Relaxed surfaces of GaAlO3 (Pna21)

Miller indices refer to the conventional cell with roughly a = 5.0 Å, b = 8.6 Å, c = 9.3 Å. A slab's termination, or an adsorbate's site, needn't be the most stable one. Unless it was free, the lattice is the bulk crystal's, which may come from another functional.

A (102) slab (32 Al, 32 Ga and 96 O atoms), relaxed in r2SCAN+rVV10 with the first 65 atoms held:
160
Lattice="8.4863 0 0 0 13.4343 0 0 0 28.023" pbc="T T F"
Ga 4.514 11.757 11.205
O 0.064 12.983 11.29
O 2.847 13.061 11.287
Al 5.551 8.692 11.529
O 5.692 13.172 11.494
O 4.307 5.591 11.917
O 7.09 5.582 11.994
O 1.448 5.781 12.121
Ga 2.983 6.87 12.185
Al 7.1 3.702 12.361
Ga 3.972 3.793 12.363
O 1.466 1.701 12.53
O 4.335 1.826 12.549
O 7.02 8.472 12.48
O 4.151 8.482 12.606
O 1.492 8.663 12.574
Ga 7.226 13.157 12.585
Al 2.935 0.736 12.68
O 6.995 1.781 12.728
Al 2.857 9.959 12.788
Ga 8.215 9.954 12.88
O 4.179 11.18 12.965
O 1.396 11.258 12.962
Al 7.178 6.889 13.203
O 7.038 11.369 13.169
O 8.422 3.788 13.591
O 5.639 3.779 13.669
O 2.795 3.977 13.795
Ga 1.261 5.066 13.86
Al 5.629 1.899 14.036
Ga 0.271 1.99 14.037
O 8.394 0.023 14.224
O 5.709 6.669 14.155
O 2.751 6.86 14.249
O 2.777 13.332 14.205
O 0.092 6.678 14.281
Ga 5.504 11.353 14.26
Al 1.308 12.367 14.354
O 5.735 13.412 14.403
Al 1.386 8.156 14.463
Ga 4.514 8.151 14.554
O 0.064 9.376 14.639
O 2.847 9.454 14.636
O 5.692 9.566 14.844
Al 5.551 5.086 14.878
O 4.307 1.984 15.266
O 7.09 1.976 15.344
O 1.448 2.174 15.47
Ga 2.983 3.263 15.535
Al 7.1 0.095 15.71
Ga 3.972 0.187 15.712
O 7.02 4.865 15.83
O 1.492 5.057 15.924
Ga 7.226 9.55 15.935
O 1.466 11.529 15.88
O 4.335 11.654 15.898
O 4.151 4.875 15.956
Al 2.935 10.563 16.029
Al 2.857 6.352 16.138
O 6.995 11.609 16.077
Ga 8.215 6.347 16.229
O 4.179 7.573 16.314
O 1.396 7.651 16.311
O 7.038 7.762 16.518
Al 7.178 3.282 16.553
O 5.577 10.778 6.982
O 0.037 1.937 7.066
O 5.623 0.565 7.315
O 5.646 3.298 7.526
O 2.757 0.632 7.597
O 5.932 7.111 7.573
Al 5.654 9.165 7.569
Ga 4.23 1.832 7.824
Al 1.555 1.917 7.829
Ga 6.918 1.908 7.796
O 2.829 3.177 7.854
Ga 5.694 5.119 7.924
Al 5.573 12.26 7.902
O 4.084 8.968 8.341
O 7.006 9.087 8.71
O 1.44 9.434 8.739
O 4.124 5.486 8.911
O 7.064 12.062 8.932
Ga 2.896 10.44 8.969
O 4.093 11.993 9.046
O 1.275 5.179 9.06
Al 6.995 7.311 9.116
Al 2.738 4.35 9.188
Ga 3.928 7.352 9.174
O 6.809 5.454 9.338
O 1.451 12.268 9.323
Al 2.843 0.05 9.385
O 4.19 1.305 9.624
O 1.31 1.433 9.583
O 7.041 1.403 9.582
Ga 8.3 13.424 9.551
Al 7.215 10.502 9.762
O 8.378 7.298 10.194
O 5.529 7.37 10.332
Ga 1.15 8.631 10.37
O 2.707 7.564 10.463
Ga 0.368 5.447 10.604
O 5.702 10.267 10.729
O 2.774 3.517 10.778
Al 5.705 5.422 10.817
Ga 5.557 1.567 10.855
O 0.073 10.281 10.927
O 2.834 10.508 10.937
Al 1.271 2.576 11.003
O 8.378 3.622 11.004
O 5.651 3.568 11.097
Al 1.4 11.767 11.132
O 8.373 0.201 16.999
O 2.706 0.262 17.045
O 5.631 0.169 17.122
Ga 1.269 1.464 17.153
Ga 0.234 11.795 17.259
O 2.72 3.172 17.486
Al 5.604 11.743 17.462
O 5.828 3.003 17.639
O 0.102 3.091 17.576
Al 1.304 8.769 17.634
O 2.673 9.835 17.562
O 8.431 9.894 17.551
O 5.757 9.914 17.746
Al 1.426 4.529 17.774
Ga 5.501 7.817 17.776
Ga 4.504 4.483 18.01
O 2.821 5.827 18.008
O 0.027 5.692 18.065
O 5.63 5.937 18.389
Al 5.589 1.429 18.465
O 4.25 11.728 18.735
O 7.13 11.842 18.748
Ga 2.972 13.068 18.751
Al 7.154 9.981 18.929
O 1.251 12.193 18.868
O 1.383 1.415 19.18
O 1.425 8.008 19.169
O 4.122 8.167 19.186
O 6.893 8.211 19.195
Ga 3.624 9.984 19.202
O 4.008 1.123 19.274
Al 2.928 2.634 19.288
O 7.133 1.199 19.412
Ga 8.375 2.649 19.437
Ga 7.112 5.636 19.362
Al 2.855 6.936 19.472
O 4.239 3.717 19.631
O 1.546 3.867 19.608
Al 8.155 13.148 19.59
O 7.724 4.112 20.347
Ga 8.412 8.087 20.253
O 8.234 9.913 20.438
Al 0.868 5.158 20.649
O 2.686 10.389 20.701
Ga 1.105 11.192 20.693
O 8.065 6.424 20.847
O 2.266 6.125 20.868
O 0.188 12.659 21.168

A (113) slab (40 Al, 40 Ga and 120 O atoms), relaxed in r2SCAN+rVV10 with the first 82 atoms held:
200
Lattice="9.8104 0 0 -2.4019 15.7076 0 0 0 27.4636" pbc="T T F"
Ga 2.277 13.394 11.23
O 3.722 3.188 11.314
Al 1.942 10.167 11.266
O 8.688 3.347 11.445
O 2.106 6.87 11.443
Ga 7.533 5.227 11.454
Ga 7.955 8.565 11.48
Ga 3.097 5.006 11.613
O 6.936 6.982 11.643
Al 2.757 1.772 11.654
O 3.619 10.456 11.733
Ga 6.726 0.096 11.92
O -1.347 10.529 11.926
Al -0.424 12.256 11.967
O 0.384 13.993 11.966
O 5.273 14.188 12.107
O 1.1 2.095 12.218
Ga 5.231 7.537 12.216
O 6.165 2.02 12.271
Al 0.462 3.96 12.283
O -0.384 5.731 12.259
O 4.537 5.8 12.489
O 1.25 9.26 12.589
O 6.139 9.311 12.797
Al 6.879 11.125 12.776
O 7.704 12.853 12.782
O 3.622 0.922 12.936
Al 2.115 7.772 12.98
O 2.874 13.006 12.952
O 8.543 1.102 13.052
Al 7.765 2.829 13.093
O 1.994 4.524 13.06
O 7.01 4.472 13.097
O 8.517 8.277 13.414
Al 0.528 15.085 13.368
O 3.771 8.202 13.468
Ga 4.244 10.153 13.55
O 0.331 11.73 13.523
O 5.347 11.678 13.561
Al -0.528 6.705 13.744
Ga -0.193 9.932 13.708
Ga 4.579 13.37 13.662
O -1.149 15.434 13.792
Ga 5.064 1.764 13.932
O -0.364 3.408 13.921
O 3.816 15.593 13.923
Ga 5.486 5.103 13.958
Ga 0.627 1.543 14.091
O 4.467 3.52 14.121
Al -2.115 14.017 14.132
O 1.149 6.993 14.211
O 5.994 7.066 14.404
Al 6.917 8.793 14.445
O 7.725 10.53 14.444
Ga 1.855 12.341 14.398
O 2.804 10.726 14.585
O 6.957 2.268 14.737
Ga 2.761 4.074 14.694
O 1.293 14.265 14.749
O 6.039 14.34 14.696
Al 7.803 0.498 14.761
O 2.067 2.338 14.967
O 8.591 5.797 15.067
O 3.669 5.849 15.275
Al 4.41 7.662 15.254
O 5.235 9.391 15.26
O 0.405 9.544 15.43
O -1.25 13.168 15.414
O 9.335 1.062 15.538
Al -0.355 4.31 15.459
O 3.671 13.347 15.53
O 4.541 1.009 15.575
Al 2.893 15.074 15.571
Al 7.868 11.622 15.846
O 1.302 4.739 15.946
O 6.048 4.815 15.892
Ga 1.775 6.69 16.028
O 2.878 8.215 16.039
O 7.672 8.268 16.001
Ga 2.11 9.907 16.14
Al 6.813 3.243 16.222
Ga 7.148 6.469 16.186
O 5.809 2.193 6.747
O 7.515 5.17 7.055
O 8.489 0.317 7.307
Al 6.633 3.746 7.259
Ga 6.937 1.066 7.71
O 3.571 0.81 7.809
Al 4.36 2.483 7.916
O 5.035 4.208 7.904
O 0.4 4.257 7.906
O -1.032 7.845 7.857
O 2.18 11.194 7.923
Al 7.932 6.376 8.205
O 3.709 8.174 8.23
Al 3.113 9.834 8.409
O 3.563 15.268 8.364
O 7.54 2.791 8.468
O 2.717 3.041 8.463
Ga 1.945 1.304 8.62
O -1.165 15.19 8.589
Al 6.932 15.503 8.674
Ga 1.886 4.704 8.813
O 6.21 6.821 8.782
Ga 0.065 8.657 8.976
O -0.41 10.618 8.956
Ga 0.957 11.983 8.954
Ga 9.089 3.506 9.059
O 1.336 6.702 9.063
O 4.695 10.352 9.056
Al 4.449 0.1 9.23
Al 5.232 5.392 9.159
Ga 5.459 8.506 9.192
O 6.128 13.985 9.321
O 0.177 1.709 9.414
O 1.118 13.837 9.444
O 5.147 1.821 9.477
Al 4.434 14.424 9.617
O 3.548 5.595 9.693
Al 2.886 7.39 9.743
O 8.595 5.508 9.774
O 1.946 9.221 9.75
Ga 7.864 10.98 9.936
O 7.058 9.307 9.953
O 3.761 12.814 10.155
Al -0.458 14.591 10.178
O 2.825 0.575 10.333
O 7.756 0.496 10.395
O -1.266 12.774 10.361
O 6.065 4.462 10.457
Al 4.615 11.32 10.497
Al 0.379 6.275 10.584
O 1.25 4.543 10.677
O -0.313 7.992 10.689
O 4.405 7.994 10.656
Al 5.41 2.876 10.822
O 2.95 15.125 10.844
O 1.164 11.709 10.957
O 6.277 11.666 11.022
Ga 6.798 13.63 11.073
O -1.96 15.192 11.121
Ga 9.384 1.197 11.166
O 6.215 11.967 16.422
O 1.287 12.17 16.399
Ga 0.247 13.928 16.421
O 4.594 15.649 16.449
Ga 2.894 1.558 16.473
Ga 5.424 13.79 16.514
O 8.475 3.582 16.697
Al 5.215 10.482 16.659
O -0.449 15.652 16.772
Ga -0.57 8.866 16.86
O 3.524 3.657 16.967
Al 4.399 5.399 16.981
O 5.215 7.078 17.016
O 0.343 7.192 17.012
O 3.58 10.873 17.092
Ga 0.3 0.829 17.211
O -1.21 10.865 17.216
Al 2.864 12.567 17.33
O 2.105 14.463 17.263
O 6.303 2.319 17.599
O 1.41 2.355 17.561
Al 1.788 4.108 17.593
O 6.823 14.681 17.624
O 2.702 5.912 17.844
O 7.773 5.974 17.899
O 1.066 9.717 17.907
Al 7.224 0.808 18.049
O 5.99 9.715 18.128
O 4.431 13.219 18.067
Al 0.422 11.5 18.229
O -0.303 13.235 18.174
Ga 4.719 2.936 18.302
O 8.792 1.507 18.449
Ga -2.036 13.414 18.441
O 3.803 1.367 18.457
Ga -0.359 6.384 18.516
Al 2.304 15.607 18.544
Ga 8.763 3.406 18.592
O 0.403 4.608 18.625
O 5.074 4.696 18.593
Al 5.299 8.079 18.582
O -1.224 8.577 18.735
Al 2.374 7.357 18.832
Ga 7.684 10.288 18.825
O 2.057 11.982 18.886
O 3.624 8.508 18.974
O 6.221 0.081 19.236
Ga 6.622 5.482 19.341
O 6.908 12.124 19.348
Ga 5.088 12.162 19.352
O 0.827 7.306 19.623
Al 0.308 9.163 19.619
O -0.534 10.813 19.672
O 7.611 4.043 19.827
O 6.008 7.094 19.8
Ga 2.817 10.427 19.761
O 4.359 11.057 20.454
O 1.631 9.515 20.677

A (122) slab (32 Al, 32 Ga and 96 O atoms), relaxed in r2SCAN+rVV10 with the first 66 atoms held:
160
Lattice="12.4736 0 0 5.7735 11.6443 0 0 0 24.2439" pbc="T T F"
O 9.105 1.695 10.242
Ga 6.515 5.614 10.162
O 8.343 6.682 10.154
Al 7.596 8.422 10.448
Ga 11.883 11.395 10.388
O 10.093 4.355 10.493
O 16.436 11.123 10.506
Ga 7.281 2.505 10.636
Ga 12.752 6.256 10.567
O 9.33 9.331 10.57
Ga 12.346 0.247 10.702
Al 3.348 5.238 10.747
O 6.907 10.241 10.671
Al 13.832 8.953 10.784
Ga 13.517 3.002 10.95
Al 8.597 11.078 10.851
O 4.426 0.257 10.998
O 11.896 2.05 11.044
O 10.985 6.949 10.995
Ga 3.997 2.084 11.141
Al 4.455 7.956 11.053
O 1.99 1.171 11.205
Al 9.584 5.889 11.158
Al 14.833 11.609 11.187
O 12.118 9.67 11.442
Ga 10.233 2.726 11.546
O 5.659 2.828 11.535
O 2.869 3.705 11.512
O 12.812 4.658 11.524
Al 10.691 8.606 11.464
O 13.636 7.432 11.741
O 3.856 6.498 11.846
O 7.37 0.487 11.865
O 6.575 5.436 12.016
O 7.4 8.21 12.233
O 14.58 9.965 12.228
O 4.748 9.091 12.348
O 8.227 3.061 12.399
O 9.794 0.969 12.644
O 0.107 0.035 12.712
Ga 6.515 9.775 12.791
O 8.343 10.844 12.783
O 9.105 5.857 12.871
Ga 6.109 3.912 13.017
Al 1.822 0.938 13.077
O 10.662 3.64 13.135
O 10.093 8.516 13.122
O 3.557 1.848 13.199
Ga 12.752 10.417 13.196
O 13.607 2.758 13.3
Ga 12.346 4.408 13.331
Ga 7.281 6.666 13.265
Al 8.059 1.469 13.413
Al 15.821 9.399 13.376
Al 2.823 3.595 13.48
O 4.426 4.418 13.627
Ga 13.517 7.163 13.579
O 10.985 11.11 13.624
Al 11.155 0.473 13.682
O 11.896 6.211 13.673
Al 9.06 4.126 13.816
O 14.464 5.332 13.834
Ga 3.997 6.245 13.77
Al 9.584 10.05 13.787
Al 4.918 1.123 14.093
O 6.344 2.187 14.072
O 7.132 0.125 6.774
O 4.571 1.185 6.978
O 1.645 1.403 7.097
O 13.636 6.545 7.33
Ga 6.263 1.554 7.507
O 5.954 3.549 7.536
O 2.983 4.272 7.45
O 8.304 2.592 7.605
O 14.799 9.265 7.73
Al 3.181 1.27 7.926
Al 7.59 4.147 7.936
O 9.194 5.186 7.92
O 3.886 6.992 7.856
O 10.248 7.795 7.946
Ga 13.723 10.75 7.934
O 9.742 0.046 7.968
O 6.924 6.293 7.959
Ga 12.022 7.192 8.027
Ga 12.769 2.018 8.086
Ga 5.511 7.527 8.115
O 5.392 9.449 8.117
O 10.984 2.732 8.189
Al 14.074 4.917 8.197
Al 4.391 3.832 8.308
Al 8.632 6.883 8.277
Al 9.516 1.685 8.407
Al 14.805 7.594 8.374
Ga 6.889 10.478 8.48
O 7.967 8.707 8.557
Ga 9.835 9.603 8.619
Al 10.561 4.377 8.757
O 11.899 5.505 8.841
Ga 16.188 10.162 8.788
O 8.621 11.209 8.821
O 12.589 0.346 8.897
O 11.457 10.275 8.873
O 13.465 3.399 9.104
O 3.745 2.387 9.263
O 6.529 1.306 9.42
O 13.074 7.936 9.4
O 7.474 4.121 9.728
O 4.765 4.97 9.721
O 14.534 5.822 9.703
O 13.866 10.635 9.911
O 5.918 7.582 10.114
O 15.592 8.517 10.05
Ga 10.244 6.846 14.171
O 5.642 6.959 14.249
O 15.389 7.862 14.207
O 12.741 8.798 14.188
O 7.356 4.653 14.341
O 13.589 11.548 14.448
O 16.355 10.638 14.482
O 6.453 9.454 14.634
O 1.703 0.514 14.881
O 8.83 2.335 14.953
O 11.483 1.488 15.116
O 8.269 7.057 15.088
O 2.656 3.573 15.357
O 9.694 5.025 15.369
O 9.197 9.994 15.488
O 12.587 4.39 15.599
Al 14.228 5.126 15.613
O 4.328 1.194 15.828
Ga 6.05 7.953 15.833
Ga 7.337 10.512 15.849
Ga 7.135 2.554 15.905
Al 7.716 5.394 15.916
O 13.623 6.876 16.003
O 10.643 7.686 15.961
Ga 12.44 8.428 15.988
Ga 13.115 1.407 16.124
Al 15.259 7.803 16.072
Al 8.98 8.347 16.126
Al 10.054 1.72 16.165
Al 11.021 4.27 16.205
O 3.436 6.038 16.2
Ga 13.8 11.024 16.238
Ga 16.798 10.484 16.321
O 4.378 8.634 16.502
O 14.267 9.24 16.484
Al 3.284 2.561 16.602
Ga 5.369 0.012 16.683
O 6.237 6.209 16.682
O 9.688 0.102 16.796
O 6.955 0.951 16.831
Al 4.856 5.14 16.772
O 11.968 10.112 16.792
O 5.898 11.283 16.824
O 7.429 3.974 16.904
O 7.474 8.797 16.923
O 10.58 2.98 17.19
O 1.835 1.957 17.345
O 4.516 3.577 17.316

A (110) slab (24 Al, 24 Ga and 72 O atoms), relaxed in r2SCAN+rVV10:
120
Lattice="9.1419 0 0 0 9.8104 0 0 0 28.1847" pbc="T T F"
O 5.826 5.274 6.825
Ga 4.771 6.517 7.424
O 4.834 8.261 7.394
O 8.448 0.965 8.209
O 4.706 3.286 8.311
O 1.192 4.068 8.343
O 3.214 5.903 8.327
Ga 6.372 4.453 8.39
Al 3.063 4.106 8.506
Al 4.397 9.443 8.535
O 3.285 0.998 8.638
Ga 0.091 2.481 8.693
O 7.854 5.795 8.712
O 5.705 0.549 9.353
O 7.632 3.357 9.377
Al 0.245 5.303 9.413
Al 7.507 0.304 9.53
Al 4.51 2.051 9.676
O 5.52 5.522 9.74
O 0.997 6.889 9.819
Al 2.737 6.909 9.752
O 3.426 8.544 9.816
O 7.867 8.434 9.867
O 1.209 1.967 10.031
Ga 6.852 6.862 9.956
Ga 2.181 0.408 10.121
O 3.256 3.619 10.196
O 0.631 4.532 11.021
O 7.874 1.223 11.065
O 5.501 2.866 11.103
Al 7.284 2.871 11.063
Al 9.105 7.832 11.137
O 3.674 1.074 11.189
Ga 4.558 4.721 11.183
O 3.217 6.115 11.243
O 0.974 9.324 11.189
Ga 1.829 3.159 11.338
O 5.671 7.722 11.277
O 7.913 6.372 11.472
Ga 4.591 9.149 11.578
Ga 9.105 0.623 12.432
O 7.807 3.646 12.561
O 5.588 0.485 12.655
O 1.194 2.046 12.669
Al 4.555 1.977 12.673
O 3.449 3.522 12.729
Ga 9.022 5.172 12.667
O 5.447 5.271 12.728
Al 2.688 6.857 12.723
O 0.92 6.998 12.695
Ga 6.452 6.849 12.774
O 3.268 8.521 12.778
O 8.083 8.696 12.781
O 5.551 2.857 14.018
O 1.13 4.504 13.983
O 7.91 6.263 14.013
Ga 6.625 9.538 13.997
O 8.001 1.223 14.059
O 3.43 1.314 14.126
Al 7.313 2.845 14.05
Al 4.515 4.495 14.078
Al 9.086 7.852 14.107
Al 2.742 9.502 14.134
Ga 2.054 2.81 14.188
O 3.339 6.084 14.172
O 5.701 7.844 14.202
O 0.98 9.491 14.167
O 3.512 3.651 15.404
O 7.839 3.826 15.407
Ga 1.881 5.498 15.411
O 5.765 0.492 15.515
Al 9.126 0.56 15.512
O 1.017 2.052 15.53
O 5.491 5.349 15.489
Al 7.259 5.491 15.462
O 0.877 7.076 15.457
Ga 4.451 7.175 15.517
O 8.02 8.825 15.456
O 3.236 8.702 15.623
Ga 4.534 1.914 15.753
Ga 0.02 3.199 16.607
O 3.342 5.975 16.713
Ga 6.4 9.188 16.847
O 1.1 4.626 16.908
O 7.788 6.232 16.942
O 8.245 1.463 16.996
O 5.545 3.023 16.996
Al 4.534 4.516 17.048
Ga 9.129 7.627 17.002
O 3.303 1.314 17.12
O 0.93 9.482 17.082
Al 2.713 9.476 17.122
O 5.202 7.815 17.164
O 7.827 8.729 17.989
Ga 6.752 2.13 18.063
O 5.78 0.571 18.154
Ga 2.281 5.486 18.229
O 3.296 3.913 18.317
O 7.997 3.804 18.369
Al 7.308 5.439 18.433
O 5.567 5.459 18.366
O 0.95 6.825 18.445
Al 9.081 0.486 18.508
Al 2.936 2.233 18.655
O 1.134 1.988 18.832
Al 4.816 7.044 18.772
O 3.061 8.99 18.807
Ga 4.662 0.056 19.492
O 7.856 1.539 19.547
O 3.283 6.553 19.473
Al 8.968 2.905 19.649
Al 7.634 8.242 19.679
Ga 1.801 7.895 19.795
O 5.763 8.28 19.842
O 7.785 6.444 19.858
O 0.135 9.061 19.874
O 3.877 1.572 19.976
O 0.263 4.087 20.791
Ga 0.2 5.83 20.76
O 1.255 7.074 21.36

A (131) slab (40 Al, 40 Ga and 120 O atoms), relaxed in r2SCAN+rVV10 with the first 71 atoms held:
200
Lattice="10.3827 0 0 3.3826 15.526 0 0 0 25.7774" pbc="T T F"
Ga 6.643 11.422 10.738
O 11.574 9.213 10.755
Ga 12.716 14.356 10.825
Ga 9.579 9.782 10.85
Ga 10.746 7.026 11.108
O 2.187 0.149 11.524
O 1.021 2.757 11.494
O 6.664 13.156 11.47
O 10.164 5.322 11.578
O 9.242 8.075 11.568
O 8.076 10.625 11.625
O 9.99 0.595 11.701
O 6.278 8.321 11.708
O 3.994 13.616 11.737
O 8.823 3.098 11.83
O 5.111 10.852 11.794
Al 2.52 3.609 11.945
O 7.494 5.752 11.891
O 4.536 6.072 11.913
O 7.115 0.99 12.011
O 3.386 8.678 12.024
O 12.602 11.286 11.994
O 11.418 13.764 12.021
Al 3.686 0.905 12.123
O 5.948 3.541 12.068
Al 3.846 11.939 12.315
Ga 9.861 14.787 12.288
Al 5.013 9.235 12.493
Al 10.941 12.09 12.506
Al 12.107 9.471 12.554
Ga 2.978 6.728 12.742
Ga 7.809 7.584 12.654
Al 8.951 4.79 12.809
Al 10.118 2.171 12.856
O 3.385 2.427 12.927
Ga 5.833 5.215 12.936
O 11.559 7.605 12.881
O 2.219 4.958 13.014
O 10.407 10.339 12.994
O 8.059 15.267 13.035
O 9.241 12.842 13.123
Ga 4.309 15.051 13.107
Ga 7 2.459 13.194
Ga 7.246 13.411 13.219
Ga 8.413 10.655 13.477
O 0.948 1.259 13.839
O 10.237 3.778 13.893
O 9.07 6.386 13.862
O 7.83 8.952 13.946
O 6.909 11.704 13.937
O 5.742 14.254 13.994
O 8.661 1.719 14.106
O 7.656 4.224 14.07
O 3.945 11.95 14.076
O 6.49 6.727 14.199
O 13.161 14.481 14.163
Al 10.569 7.238 14.313
O 5.161 9.381 14.26
O 2.202 9.701 14.282
O 5.702 1.868 14.39
O 4.781 4.62 14.379
O 3.615 7.17 14.437
O 11.435 12.307 14.393
O 10.269 14.915 14.362
Al 1.353 4.534 14.491
Al 8.513 0.042 14.684
Ga 4.145 2.89 14.657
Al 5.225 0.193 14.875
Al 13.062 12.865 14.862
Al 9.774 13.1 14.923
Ga 5.476 11.213 15.022
O 5.374 6.407 6.933
O 12.297 14.176 6.916
O 9.745 3.52 6.959
O 8.813 6.389 7.034
Ga 3.73 14.224 6.951
O 5.601 14.187 7.026
O 0.499 0.644 7.069
O 4.195 9.522 7.126
O 6.574 11.482 7.212
O 3.531 12.302 7.228
O 8.037 1.389 7.317
O 6.885 4.003 7.267
Al 8.586 4.693 7.427
Al 9.713 1.936 7.588
Ga 4.308 7.641 7.567
Al 5.371 4.857 7.79
Al 2.527 9.64 7.795
Al 6.535 2.279 7.884
O 2.404 7.852 7.885
O 11.713 10.874 7.938
Ga 4.824 11.159 7.948
Al 12.127 12.634 7.857
Ga 10.992 15.184 7.971
Ga 2.044 0.238 8.127
O 5.839 0.53 8.087
O 4.664 3.158 8.097
Al 6.619 13.116 8.141
O 10.422 13.326 8.197
Al 7.692 10.578 8.303
Ga 8.961 7.541 8.376
O 3.473 5.429 8.452
Ga 1.684 6.197 8.686
O 8.959 9.427 8.708
Ga 2.88 3.489 8.804
O 2.194 1.792 9.09
O 1.221 4.432 9.057
O 8.06 12.154 9.062
O 6.877 14.689 9.07
O 10.533 7.084 9.244
O 8.669 4.734 9.285
O 6.356 9.945 9.33
O 7.424 7.2 9.439
O 3.241 10.02 9.448
O 5.433 12.454 9.372
Al 4.974 0.039 9.527
O 9.89 2.117 9.462
O 4.268 15.055 9.508
O 6.909 2.504 9.613
O 5.748 5.093 9.626
O 4.576 7.681 9.563
O 12.684 12.829 9.592
Al 9.576 12.88 9.649
O 11.72 15.449 9.681
Al 6.216 8.312 9.983
Al 7.397 5.554 10.132
Ga 12.185 11.116 10.067
Ga 10.134 3.935 10.214
Al 4.133 5.786 10.2
Al 2.977 8.45 10.274
Al 0.903 1.188 10.441
Ga 5.351 3.031 10.449
O 2.397 6.727 10.514
Al 5.415 14.061 10.55
O 9.177 14.349 10.503
O 4.537 1.333 10.621
Ga 8.237 1.58 10.597
O 3.565 3.969 10.556
O 10.368 11.575 10.595
Ga 10.924 10.289 15.058
Al 6.553 8.449 15.215
O 9.18 11.237 15.228
Al 7.694 5.831 15.26
O 11.457 6.052 15.276
O 8.17 14.014 15.333
O 2.431 3.425 15.375
O 10.221 8.534 15.368
O 3.745 1.137 15.505
Ga 8.873 3.235 15.491
Ga 3.446 8.695 15.472
Ga 4.584 6.027 15.615
Ga 1.545 1.624 15.711
Ga 5.894 14.254 16.055
O 8.903 4.948 16.243
O 10.386 2.546 16.312
O 6.223 5.302 16.259
O 7.812 7.424 16.308
O 5.229 7.695 16.279
O 6.633 10.082 16.282
O 5.298 12.568 16.34
O 4.486 15.458 16.266
O 8.589 0.031 16.41
O 13.119 12.845 16.567
O 3.969 10.016 16.675
O 10.283 13.357 16.728
O 7.482 2.76 16.842
O 11.369 10.605 16.767
O 3.373 5.505 16.915
Al 9.372 8.165 16.918
Al 8.236 10.885 16.866
O 2.269 8.087 17.07
Ga 1.564 6.278 17.172
Al 4.098 1.221 17.335
Al 2.922 3.787 17.285
Ga 8.534 13.948 17.345
O 5.925 0.523 17.393
O 4.717 3.137 17.432
Al 6.328 4.008 17.412
Al 7.695 1.116 17.466
Ga 11.588 12.305 17.468
O 6.981 14.988 17.475
O 2.451 2.045 17.577
Ga 13.548 15.28 17.599
Ga 6.404 7.013 17.737
O 8.958 9.586 17.687
Ga 2.383 9.859 17.731
O 10.141 6.815 17.791
Al 5.498 9.857 17.818
O 8.024 12.305 17.769
O 1.375 4.451 17.879
Al 4.05 12.419 17.966
Ga 10.436 2.912 18.149
Ga 8.992 5.344 18.113
O 9.322 1.241 18.429
O 7.088 5.396 18.498
O 3.78 14.006 18.644
O 6.011 8.444 18.687
O 5.062 11.228 18.696
O 12.745 11.461 18.691
O 9.366 3.94 19.127
